Relaxed structures: R-3c Cr2O3(0001) on F-43m InP(111)B

3 cells of Cr2O3(0001) on 4 of InP(111)B, with [01-10] along [10-1]; the film is strained by −2.8% and −2.8% in the plane and +2.0% along its normal. The learned potential PET-MAD placed the film on the substrate, for up to three pairs of terminations. DFT then relaxed up to 6 Å on each side of the interface, with the rest of the substrate held and the rest of the film rigid, and the same atoms of each slab alone.

The interface (48 Cr, 28 In, 72 O and 28 P atoms), relaxed in r2SCAN+rVV10:
176
Lattice="8.3241 0 0 -4.162 7.2089 0 0 0 53.76" pbc="T T F"
In 4.173 2.575 6.805
In -2.222 5.916 6.804
In 2.248 5.921 6.803
P 0.015 0.289 6.92
P -1.818 3.456 6.92
P 1.844 3.461 6.916
P 0.013 7.205 6.988
In 0.009 0.018 9.508
In -2.058 3.595 9.508
In 2.071 3.595 9.505
In 0.01 7.208 9.598
P 2.083 1.206 10.396
P 6.259 1.204 10.397
P 0.007 4.796 10.396
P 4.169 4.805 10.377
In 2.081 1.202 12.937
In 6.243 1.202 12.937
In 0 4.806 12.937
In 4.162 4.806 12.937
P 0 2.403 13.786
P 4.162 2.403 13.786
P -2.081 6.007 13.786
P 2.081 6.007 13.786
In 0 2.403 16.335
In 4.162 2.403 16.335
In -2.081 6.007 16.335
In 2.081 6.007 16.335
P 0 0 17.184
P 4.162 0 17.184
P -2.081 3.604 17.184
P 2.081 3.604 17.184
In 0 0 19.733
In 4.162 0 19.733
In -2.081 3.604 19.733
In 2.081 3.604 19.733
P 2.081 1.202 20.583
P 6.243 1.202 20.583
P 0 4.806 20.583
P 4.162 4.806 20.583
In 2.081 1.202 23.131
In 6.243 1.202 23.131
In 0 4.806 23.131
In 4.162 4.806 23.131
P -0.021 2.402 23.948
P 4.174 2.384 23.945
P 2.091 6.026 23.945
P -2.081 6.006 24.038
In 4.284 2.251 26.478
In -0.192 2.369 26.481
In 2.128 6.187 26.476
In -2.101 6.006 26.626
P 2.081 3.603 26.776
P 6.149 3.591 27.549
P 0.039 7.132 27.548
P 0.018 0.078 27.554
In 2.079 3.603 29.144
Cr 0.523 0.976 29.82
Cr 5.131 3.57 29.82
Cr 0.581 6.264 29.82
O 4.861 1.948 30.558
O -0.746 2.019 30.56
O 1.964 2.054 30.589
O 3.476 4.278 30.59
O -1.943 4.528 30.628
O 0.794 4.477 30.588
O -3.434 6.622 30.629
O 2.119 6.84 30.561
O -0.875 6.866 30.629
Cr 3.432 1.246 31.629
Cr -0.639 3.608 31.629
Cr 3.442 5.954 31.63
Cr 6.24 1.2 31.762
Cr 2.078 3.603 31.943
Cr -2.084 6.005 31.866
O 7.604 0.292 32.88
O 2.157 0.447 32.925
O 4.772 0.472 32.88
O 3.448 2.721 32.947
O 6.344 2.835 32.879
O 0.63 2.856 32.947
O -0.695 5.112 32.925
O 2.156 5.229 32.948
O 4.772 5.249 32.926
Cr 0.682 1.185 33.912
Cr 4.87 3.601 33.912
Cr 0.683 6.02 33.912
Cr 3.471 1.197 34.244
Cr -0.701 3.599 34.244
Cr 3.464 6.011 34.244
O -0.603 1.945 35.242
O 1.983 1.946 35.244
O 4.854 2.11 35.243
O -2.179 4.349 35.244
O 3.559 4.348 35.242
O 0.692 4.513 35.243
O -0.603 6.751 35.242
O 1.983 6.752 35.244
O -3.471 6.916 35.243
Cr 6.241 1.2 36.235
Cr 2.079 3.602 36.235
Cr -2.083 6.005 36.235
Cr 0.692 1.2 36.569
Cr 4.854 3.603 36.569
Cr 0.692 6.006 36.569
O 2.078 0.289 37.56
O 4.948 0.453 37.56
O 7.534 0.454 37.56
O 6.24 2.692 37.56
O 0.786 2.856 37.56
O 3.372 2.857 37.56
O 2.078 5.095 37.56
O -0.79 5.26 37.56
O 4.948 5.259 37.56
Cr 3.465 1.199 38.55
Cr -0.697 3.602 38.55
Cr 3.465 6.005 38.55
Cr 6.24 1.199 38.887
Cr 2.078 3.602 38.887
Cr -2.084 6.005 38.887
O 2.172 1.945 39.876
O 4.758 1.946 39.877
O -0.696 2.11 39.876
O -1.99 4.348 39.876
O 0.596 4.349 39.877
O 3.466 4.513 39.876
O -3.566 6.752 39.877
O 2.172 6.751 39.876
O -0.696 6.916 39.876
Cr 0.691 1.2 40.868
Cr 4.853 3.602 40.868
Cr 0.691 6.005 40.868
Cr 3.466 1.2 41.202
Cr -0.696 3.603 41.202
Cr 3.466 6.006 41.202
O 4.852 0.289 42.194
O 1.985 0.454 42.194
O 7.723 0.453 42.194
O 0.69 2.692 42.194
O 3.561 2.856 42.194
O 6.147 2.857 42.194
O 4.852 5.095 42.194
O -0.601 5.259 42.194
O 1.985 5.26 42.194
Cr 6.239 1.199 43.082
Cr 2.078 3.602 43.082
Cr -2.085 6.005 43.082
Cr 0.691 1.199 43.617
Cr 4.853 3.602 43.617
Cr 0.691 6.005 43.617
O 4.944 1.936 44.505
O -0.796 1.954 44.507
O 2.089 2.111 44.505
O 0.782 4.339 44.505
O 3.366 4.357 44.507
O -2.073 4.514 44.505
O -3.38 6.742 44.505
O -0.796 6.76 44.507
O 2.089 6.917 44.505
Cr 3.466 1.2 45.536
Cr -0.696 3.602 45.536
Cr 3.466 6.005 45.536
Cr 6.242 1.199 45.854
Cr 2.08 3.602 45.854
Cr -2.082 6.005 45.854
O 7.544 0.279 46.823
O 2.225 0.384 46.822
O 4.794 0.533 46.823
O 3.382 2.681 46.823
O 6.387 2.787 46.822
O 0.632 2.936 46.823
O -0.78 5.084 46.823
O 2.225 5.19 46.822
O 4.794 5.339 46.823
Cr 0.691 1.2 47.045
Cr 4.854 3.603 47.045
Cr 0.691 6.006 47.045

The strained slab of R-3c Cr2O3(0001) alone (48 Cr and 72 O atoms), relaxed in r2SCAN+rVV10:
120
Lattice="8.3241 0 0 -4.162 7.2089 0 0 0 30.24" pbc="T T F"
Cr 0.688 1.198 6.451
Cr 4.85 3.602 6.451
Cr 0.688 6.004 6.451
O 4.892 1.91 6.985
O -0.798 2.008 6.985
O 2.132 2.081 6.985
O 0.73 4.313 6.985
O 3.364 4.411 6.985
O -2.03 4.484 6.985
O -3.432 6.716 6.985
O -0.798 6.814 6.985
O 2.132 6.887 6.985
Cr 3.463 1.198 8.047
Cr -0.699 3.602 8.047
Cr 3.463 6.004 8.047
Cr 6.238 1.198 8.23
Cr 2.075 3.601 8.23
Cr -2.087 6.004 8.23
O 7.612 0.313 9.317
O 2.156 0.428 9.317
O 4.783 0.45 9.316
O 3.45 2.716 9.317
O 6.318 2.831 9.317
O 0.621 2.853 9.316
O -0.712 5.119 9.317
O 2.156 5.234 9.317
O 4.783 5.256 9.316
Cr 0.689 1.198 10.317
Cr 4.851 3.601 10.317
Cr 0.689 6.004 10.317
Cr 3.464 1.198 10.644
Cr -0.698 3.601 10.644
Cr 3.464 6.004 10.644
O -0.604 1.943 11.644
O 1.982 1.944 11.645
O 4.852 2.108 11.645
O -2.18 4.348 11.645
O 3.558 4.346 11.644
O 0.69 4.511 11.645
O -0.604 6.749 11.644
O 1.982 6.75 11.645
O -3.472 6.914 11.645
Cr 6.239 1.198 12.637
Cr 2.077 3.601 12.637
Cr -2.085 6.004 12.637
Cr 0.69 1.198 12.97
Cr 4.852 3.601 12.97
Cr 0.69 6.004 12.97
O 2.076 0.287 13.962
O 4.947 0.451 13.962
O 7.533 0.452 13.962
O 6.238 2.69 13.962
O 0.785 2.854 13.962
O 3.371 2.855 13.962
O 2.076 5.093 13.962
O -0.791 5.258 13.962
O 4.947 5.257 13.962
Cr 3.464 1.198 14.952
Cr -0.698 3.601 14.952
Cr 3.464 6.004 14.952
Cr 6.239 1.198 15.289
Cr 2.077 3.601 15.289
Cr -2.085 6.003 15.289
O 2.171 1.943 16.278
O 4.757 1.944 16.279
O -0.697 2.108 16.278
O -1.992 4.346 16.278
O 0.595 4.348 16.279
O 3.465 4.511 16.278
O 2.171 6.749 16.278
O -3.567 6.75 16.279
O -0.697 6.914 16.278
Cr 0.69 1.198 17.27
Cr 4.852 3.601 17.27
Cr 0.69 6.004 17.27
Cr 3.465 1.198 17.604
Cr -0.697 3.601 17.604
Cr 3.465 6.004 17.604
O 4.851 0.287 18.595
O 1.984 0.452 18.595
O 7.722 0.451 18.595
O 0.689 2.69 18.595
O 3.56 2.854 18.595
O 6.146 2.855 18.595
O 4.851 5.093 18.595
O -0.602 5.257 18.595
O 1.984 5.258 18.595
Cr 6.238 1.198 19.484
Cr 2.076 3.6 19.484
Cr -2.086 6.003 19.484
Cr 0.69 1.197 20.019
Cr 4.851 3.6 20.019
Cr 0.69 6.003 20.019
O 4.942 1.934 20.907
O -0.798 1.952 20.909
O 2.087 2.109 20.907
O 0.78 4.337 20.907
O 3.364 4.356 20.909
O -2.075 4.512 20.907
O -3.382 6.74 20.907
O -0.798 6.758 20.909
O 2.087 6.915 20.907
Cr 3.465 1.198 21.938
Cr -0.697 3.601 21.938
Cr 3.465 6.004 21.938
Cr 6.241 1.198 22.256
Cr 2.079 3.6 22.256
Cr -2.083 6.003 22.256
O 7.542 0.277 23.225
O 2.224 0.382 23.224
O 4.793 0.531 23.225
O 3.38 2.68 23.225
O 6.386 2.785 23.224
O 0.631 2.934 23.225
O -0.782 5.083 23.225
O 2.224 5.188 23.224
O 4.793 5.337 23.225
Cr 0.69 1.199 23.447
Cr 4.852 3.602 23.447
Cr 0.69 6.005 23.447

The interface (48 Cr, 28 In, 72 O and 28 P atoms), relaxed in r2SCAN+rVV10:
176
Lattice="8.3241 0 0 -4.162 7.2089 0 0 0 56" pbc="T T F"
P -2.079 6.01 6.857
In -2.077 3.839 8.426
In -3.952 7.098 8.432
In -0.203 7.091 8.433
P 6.247 1.202 9.015
In 2.088 3.614 9.317
P 2.087 1.191 9.606
P -0.014 4.817 9.606
P 4.189 4.822 9.607
In 6.242 1.203 11.795
In 2.081 1.203 12.132
In 0.002 4.806 12.131
In 4.161 4.806 12.133
P 0 2.403 12.892
P 4.162 2.403 12.892
P -2.081 6.007 12.892
P 2.081 6.007 12.892
In 0 2.403 15.441
In 4.162 2.403 15.441
In -2.081 6.007 15.441
In 2.081 6.007 15.441
P 0 0 16.29
P 4.162 0 16.29
P -2.081 3.604 16.29
P 2.081 3.604 16.29
In 0 0 18.839
In 4.162 0 18.839
In -2.081 3.604 18.839
In 2.081 3.604 18.839
P 2.081 1.202 19.688
P 6.243 1.202 19.688
P 0 4.806 19.688
P 4.162 4.806 19.688
In 2.081 1.202 22.237
In 6.243 1.202 22.237
In 0 4.806 22.237
In 4.162 4.806 22.237
P 0 2.403 23.087
P 4.162 2.403 23.087
P -2.081 6.007 23.087
P 2.081 6.007 23.087
In 0.004 2.42 25.638
In 4.08 2.408 25.646
In -2.15 6.004 25.642
In 1.98 6.079 25.632
P 4.044 0.016 26.537
P 8.265 0.027 26.465
P 6.21 3.567 26.503
P 2.035 3.692 26.503
In -0.013 0.102 29.011
In 5.742 3.278 28.974
In 1.926 3.965 29.073
In -0.236 6.801 29.121
P 6.036 0.906 29.878
P 1.928 1.504 29.878
P 4.181 4.96 29.973
Cr 5.544 4.743 32.017
Cr 5.694 0.04 32.1
Cr 1.516 2.251 32.1
O 0.11 6.347 32.645
O 0.081 1.495 32.746
O 1.465 3.947 32.651
O -1.252 3.996 32.736
O -2.712 6.402 32.745
O 2.915 6.394 32.727
O 2.944 1.552 32.817
O 5.605 1.623 32.823
O 4.217 3.853 32.819
Cr -1.277 2.4 33.786
Cr 2.849 4.743 33.757
Cr -1.277 7.117 33.769
Cr 0.104 4.751 33.895
Cr 4.259 2.357 34.029
Cr -4.056 7.15 33.958
O 1.56 0.669 35.045
O 7.067 0.85 35.049
O 0.03 3.15 35.038
O 1.545 5.503 35.028
O 4.161 5.525 35.039
O -1.247 5.623 35.042
O 4.177 0.703 35.064
O 5.726 3.095 35.076
O 2.875 3.254 35.058
Cr 1.484 2.346 36.041
Cr -2.674 4.763 36.038
Cr 1.496 7.157 36.038
Cr -1.28 2.355 36.378
Cr 2.868 4.763 36.371
Cr -1.282 7.147 36.373
O 5.65 1.442 37.37
O 0.197 1.605 37.371
O 2.783 1.606 37.372
O 1.488 3.845 37.37
O -1.379 4.009 37.372
O 4.359 4.008 37.371
O -2.674 6.248 37.37
O 0.197 6.411 37.371
O 2.783 6.412 37.372
Cr 4.264 2.352 38.363
Cr 0.103 4.755 38.363
Cr -4.06 7.158 38.363
Cr 1.49 2.352 38.697
Cr -2.672 4.755 38.697
Cr 1.49 7.158 38.697
O 1.394 0.696 39.688
O 7.134 0.695 39.688
O 4.266 0.859 39.688
O 2.971 3.098 39.688
O 5.556 3.099 39.688
O 0.104 3.262 39.688
O -1.19 5.501 39.688
O 1.394 5.502 39.688
O 4.266 5.665 39.688
Cr -1.285 2.352 40.678
Cr 2.877 4.755 40.678
Cr -1.285 7.158 40.678
Cr 4.264 2.352 41.015
Cr 0.102 4.755 41.015
Cr -4.06 7.158 41.015
O 2.875 1.442 42.004
O 0.008 1.606 42.005
O 5.747 1.605 42.004
O -1.287 3.845 42.004
O 1.585 4.008 42.004
O 4.17 4.009 42.005
O 2.875 6.248 42.004
O -2.577 6.411 42.004
O 0.008 6.412 42.005
Cr 1.49 2.352 42.997
Cr -2.672 4.755 42.997
Cr 1.49 7.158 42.997
Cr -1.284 2.352 43.33
Cr 2.878 4.755 43.33
Cr -1.284 7.158 43.33
O 4.359 0.695 44.322
O 6.944 0.696 44.322
O 1.491 0.859 44.322
O 0.197 3.098 44.322
O 2.782 3.099 44.322
O 5.653 3.262 44.322
O -1.38 5.502 44.322
O 4.359 5.501 44.322
O 1.491 5.665 44.322
Cr 4.264 2.353 45.21
Cr 0.102 4.756 45.21
Cr -4.06 7.159 45.21
Cr 1.489 2.352 45.746
Cr -2.673 4.755 45.746
Cr 1.489 7.158 45.746
O 0.092 1.44 46.633
O 2.978 1.597 46.634
O 5.562 1.615 46.635
O 4.254 3.843 46.633
O -1.184 4 46.634
O 1.4 4.018 46.635
O 0.092 6.246 46.633
O -2.763 6.421 46.635
O 2.978 6.403 46.634
Cr -1.285 2.352 47.664
Cr 2.877 4.755 47.664
Cr -1.285 7.158 47.664
Cr 4.265 2.351 47.983
Cr 0.103 4.754 47.983
Cr -4.059 7.157 47.983
O 1.55 0.616 48.951
O 4.118 0.763 48.951
O 7.126 0.868 48.952
O 5.713 3.019 48.951
O -0.044 3.166 48.951
O 2.964 3.271 48.952
O 1.551 5.422 48.951
O 4.118 5.569 48.951
O -1.198 5.674 48.952
Cr 1.491 2.352 49.173
Cr -2.671 4.755 49.173
Cr 1.491 7.158 49.173
